Relaxed structures: I41/amd WB(001) on Fm-3m NdSb(100)

2 cells of WB(001) on 1 of NdSb(100), with [110] along [011]; the film is strained by +2.2% and +2.2% in the plane and −1.5% along its normal. The learned potential PET-MAD placed the film on the substrate, for up to three pairs of terminations. DFT then relaxed up to 6 Å on each side of the interface, with the rest of the substrate held and the rest of the film rigid, and the same atoms of each slab alone.

The interface (12 B, 4 Nd, 4 Sb and 12 W atoms), relaxed in r2SCAN+rVV10:
32
Lattice="4.5158 0 0 0 4.5158 0 0 0 38.4" pbc="T T F"
Sb 4.513 0.017 7.592
Nd 2.258 2.276 7.748
Nd 0 0.011 10.907
Sb 2.254 2.27 10.924
Nd 2.272 2.255 14.122
Sb 0.014 4.512 14.08
Nd 0.038 4.49 17.253
Sb 2.296 2.232 17.516
B 1.14 1.068 19.639
B 3.459 3.387 19.639
W 3.417 1.11 20.046
W 1.182 3.345 20.045
W 1.171 1.099 21.906
W 3.428 3.356 21.906
B 3.432 1.095 22.543
B 1.168 3.359 22.543
B 2.3 2.227 23.593
B 0.042 4.485 23.606
W 0.042 2.227 24.285
W 2.3 4.485 24.285
W 2.3 2.227 26.03
W 0.042 4.485 26.03
B 0.042 2.227 26.703
B 2.3 4.485 26.703
B 3.429 1.098 27.794
B 1.171 3.356 27.794
W 1.174 1.098 28.405
W 3.432 3.356 28.405
W 3.428 1.099 30.203
W 1.17 3.357 30.203
B 1.17 1.099 30.674
B 3.428 3.357 30.674

The strained slab of I41/amd WB(001) alone (12 B and 12 W atoms), relaxed in r2SCAN+rVV10:
24
Lattice="4.5158 0 0 0 4.5158 0 0 0 25.6" pbc="T T F"
B 1.18 1.091 7.301
B 3.438 3.349 7.301
W 3.438 1.091 7.744
W 1.18 3.349 7.744
W 1.18 1.091 9.551
W 3.438 3.348 9.551
B 3.438 1.091 10.195
B 1.18 3.349 10.195
B 2.309 2.22 11.254
B 0.051 4.477 11.254
W 0.051 2.22 11.927
W 2.309 4.477 11.927
W 2.309 2.219 13.673
W 0.051 4.477 13.673
B 0.051 2.22 14.346
B 2.308 4.477 14.346
B 3.437 1.091 15.436
B 1.179 3.349 15.436
W 1.182 1.091 16.047
W 3.44 3.349 16.047
W 3.437 1.091 17.846
W 1.179 3.349 17.846
B 1.179 1.092 18.316
B 3.437 3.35 18.316
